Relaxed point defects in Hf5CN4 (R-3m)

Each is one defect in a periodic cell, named by the atoms that it adds and removes. Nearby atoms may have rearranged, and its site needn't be the most stable one. Unless it was free, the lattice is the bulk crystal's, which may come from another functional.

Pb in place of one Hf atom (C9Hf44N36Pb), relaxed in r2SCAN:
90
Lattice="4.8312 8.3678 0 -9.6623 0 0 0 -1.8595 13.1123" pbc="T T T"
Hf -4.828 2.798 0.001
N -7.927 0.861 1.226
N -1.73 0.861 1.227
N 0.003 3.86 1.226
N -4.828 0.926 1.299
N -6.444 3.72 1.312
N -3.212 3.72 1.312
N -4.828 6.515 1.313
N -1.608 6.508 1.301
N 1.613 6.508 1.301
Hf -6.414 1.865 2.591
Hf -3.244 1.865 2.591
Hf -4.828 4.645 2.595
Hf -1.622 4.665 2.59
Hf 1.628 4.665 2.59
Hf -3.21 7.42 2.594
Hf 0.003 7.445 2.587
Hf 3.215 7.42 2.593
Pb 0.003 1.86 2.663
N 0.003 -0.177 3.947
N -6.444 0.003 3.874
N -3.213 0.003 3.874
N -4.828 2.794 3.885
N -1.762 2.881 3.945
N 1.767 2.881 3.945
N -3.218 5.581 3.883
N 0.003 5.577 3.875
N 3.224 5.581 3.883
Hf -8.032 0.92 5.285
Hf -4.828 0.929 5.263
Hf -1.625 0.92 5.285
Hf -6.413 3.734 5.305
Hf -3.244 3.734 5.305
Hf 0.003 3.741 5.288
Hf -4.828 6.48 5.306
Hf -1.605 6.509 5.267
Hf 1.611 6.509 5.267
C 0.003 1.861 6.547
C -8.047 -0.927 6.568
C -4.828 -0.928 6.561
C -1.609 -0.927 6.568
C -6.439 1.859 6.568
C -3.218 1.859 6.568
C -4.828 4.652 6.605
C -1.606 4.653 6.567
C 1.612 4.653 6.567
Hf 0.003 5.585 7.847
Hf -6.436 0.004 7.857
Hf -3.221 0.003 7.857
Hf 0.003 0.008 7.864
Hf -4.828 2.783 7.872
Hf -1.605 2.789 7.857
Hf 1.611 2.789 7.857
Hf -3.211 5.585 7.874
Hf 3.217 5.585 7.874
N -8.045 0.931 9.233
N -4.828 0.929 9.239
N -1.612 0.931 9.233
N -6.434 3.717 9.243
N -3.222 3.717 9.243
N 0.003 3.718 9.232
N -4.828 6.509 9.243
N -1.606 6.515 9.238
N 1.611 6.515 9.238
Hf -8.06 -0.922 10.521
Hf -4.828 -0.926 10.509
Hf -1.596 -0.922 10.521
Hf -6.442 1.863 10.52
Hf -3.215 1.863 10.52
Hf 0.003 1.85 10.519
Hf -1.611 4.646 10.509
Hf 1.616 4.646 10.509
Hf -4.828 4.651 10.529
N 0.003 5.581 11.73
N -6.436 -0.004 11.796
N -3.221 -0.004 11.796
N 0.003 0.004 11.809
N -4.828 2.788 11.793
N -1.604 2.795 11.798
N 1.61 2.795 11.798
N -3.209 5.582 11.796
N 3.215 5.582 11.796
Hf -8.041 0.937 13.088
Hf -1.616 0.937 13.088
Hf -6.431 3.717 13.105
Hf -3.226 3.717 13.105
Hf 0.003 3.769 13.059
Hf -4.828 6.499 13.084
Hf -1.565 6.484 13.063
Hf 1.571 6.484 13.063

Pb in place of one C atom (C8Hf45N36Pb), relaxed in r2SCAN:
90
Lattice="4.8312 8.3678 0 -9.6623 0 0 0 -1.8595 13.1123" pbc="T T T"
Hf 0 0.004 0.007
Hf -4.831 2.789 0
Hf -1.605 2.789 0
Hf 1.605 2.789 0
Hf -6.44 5.576 0.005
Hf -3.223 5.576 0.005
N -8.052 0.933 1.303
N -4.831 0.935 1.285
N -1.61 0.933 1.303
N -6.432 3.722 1.298
N -3.231 3.722 1.298
N 0 3.715 1.298
N -4.831 6.496 1.299
N -1.616 6.506 1.282
N 1.616 6.506 1.282
Hf -6.432 1.874 2.556
Hf -3.23 1.874 2.556
Hf 0 1.864 2.604
Hf -1.625 4.648 2.552
Hf 1.625 4.648 2.552
Hf -4.831 4.65 2.595
Hf -3.226 7.424 2.551
Hf 0 7.436 2.562
Hf 3.226 7.424 2.551
N -6.384 -0.031 3.808
N -3.278 -0.031 3.808
N 0 -0.037 3.829
N -1.639 2.807 3.831
N 1.639 2.807 3.831
N 0 5.643 3.807
N -4.831 2.797 3.86
N -3.225 5.576 3.856
N 3.225 5.576 3.856
Hf -7.853 0.811 5.082
Hf -1.809 0.811 5.082
Hf 0 3.951 5.084
Hf -4.831 0.938 5.26
Hf -6.447 3.714 5.26
Hf -3.215 3.714 5.26
Hf -4.831 6.51 5.264
Hf -1.619 6.503 5.261
Hf 1.619 6.503 5.261
C -4.831 -0.929 6.558
C -6.423 1.86 6.556
C -3.239 1.86 6.556
Pb 0 1.86 6.556
C -4.831 4.648 6.555
C -1.619 4.668 6.559
C 1.619 4.668 6.559
C -3.212 7.419 6.553
C 3.212 7.419 6.553
Hf 0 5.577 7.849
Hf -6.447 0.005 7.852
Hf -3.215 0.005 7.852
Hf -4.831 2.781 7.853
Hf -3.212 5.584 7.851
Hf 3.212 5.584 7.851
Hf 0 -0.232 8.028
Hf -1.809 2.908 8.03
Hf 1.809 2.908 8.03
N -8.024 0.912 9.281
N -4.831 0.922 9.252
N -1.639 0.912 9.281
N -6.384 3.75 9.304
N -3.278 3.75 9.304
N 0 3.756 9.283
N -4.831 6.444 9.306
N -1.606 6.511 9.256
N 1.606 6.511 9.256
Hf -4.831 -0.931 10.517
Hf 0 1.855 10.509
Hf -8.038 -0.929 10.56
Hf -1.625 -0.929 10.56
Hf -6.432 1.845 10.556
Hf -3.23 1.845 10.556
Hf -4.831 4.651 10.55
Hf -1.605 4.663 10.561
Hf 1.605 4.663 10.561
N -6.432 -0.003 11.814
N -3.231 -0.003 11.814
N 0 0.004 11.814
N -4.831 2.784 11.827
N -1.61 2.786 11.809
N 1.61 2.786 11.809
N -3.216 5.581 11.831
N 0 5.591 11.814
N 3.216 5.581 11.831
Hf -6.44 -1.857 13.108
Hf -3.223 -1.857 13.108
Hf 0 3.715 13.105

Pb in place of one N atom (C9Hf45N35Pb), relaxed in r2SCAN:
90
Lattice="4.8312 8.3678 0 -9.6623 0 0 0 -1.8595 13.1123" pbc="T T T"
Hf 0 0.001 0.01
N -8.022 0.946 1.249
N -1.64 0.946 1.249
N 0 3.811 1.21
N -1.531 6.461 1.212
N 1.531 6.461 1.212
N -4.831 0.943 1.304
N -6.429 3.714 1.303
N -3.233 3.714 1.303
N -4.831 6.469 1.251
Hf 0 2.082 2.422
Hf -3.03 7.33 2.415
Hf 3.03 7.33 2.415
Hf -6.462 1.847 2.593
Hf -3.2 1.847 2.593
Hf -1.615 4.644 2.583
Hf 1.615 4.644 2.583
Hf -4.831 4.668 2.595
Hf 0 7.443 2.579
N -6.387 -0.001 3.877
N -3.275 -0.001 3.877
Pb 0 0 3.897
N -4.831 2.789 3.862
N -1.639 2.837 3.882
N 1.639 2.837 3.882
N -3.192 5.532 3.875
N 3.192 5.532 3.875
N 0 5.581 3.868
Hf -4.831 0.928 5.282
Hf -6.443 3.719 5.278
Hf -3.22 3.719 5.278
Hf 0 3.708 5.264
Hf -1.621 6.515 5.267
Hf 1.621 6.515 5.267
Hf -7.884 1.024 5.421
Hf -1.778 1.024 5.421
Hf -4.831 6.316 5.42
C -6.391 1.889 6.64
C -3.271 1.889 6.64
C 0 1.881 6.607
C -4.831 4.59 6.641
C -1.605 4.652 6.568
C 1.605 4.652 6.568
C -3.202 7.428 6.608
C 0 7.431 6.566
C 3.202 7.428 6.608
Hf 0 5.58 7.85
Hf -6.429 -0.01 7.895
Hf -3.234 -0.01 7.895
Hf 0 -0.003 7.866
Hf -4.831 2.791 7.925
Hf -1.61 2.806 7.895
Hf 1.61 2.806 7.895
Hf -3.208 5.574 7.895
Hf 3.208 5.574 7.895
N 0 3.729 9.239
N -1.603 6.505 9.246
N 1.603 6.505 9.246
N -8.051 0.926 9.252
N -4.831 0.917 9.264
N -1.611 0.926 9.252
N -6.454 3.726 9.266
N -3.209 3.726 9.266
N -4.831 6.509 9.258
Hf -8.055 -0.928 10.52
Hf -4.831 -0.926 10.523
Hf -1.607 -0.928 10.52
Hf -6.435 1.857 10.526
Hf -3.227 1.857 10.526
Hf 0 1.857 10.511
Hf -4.831 4.647 10.526
Hf -1.609 4.652 10.514
Hf 1.609 4.652 10.514
N -6.44 0.001 11.79
N -3.222 0.001 11.79
N 0 -0.003 11.792
N -4.831 2.785 11.795
N -1.614 2.785 11.767
N 1.614 2.785 11.767
N -3.222 5.585 11.791
N 0 5.582 11.769
N 3.222 5.585 11.791
Hf -6.424 -1.849 13.071
Hf -3.238 -1.849 13.071
Hf -8.036 0.937 13.07
Hf -4.831 0.93 13.105
Hf -1.626 0.937 13.07
Hf -6.444 3.7 13.068
Hf -3.218 3.7 13.068
Hf 0 3.718 13.066
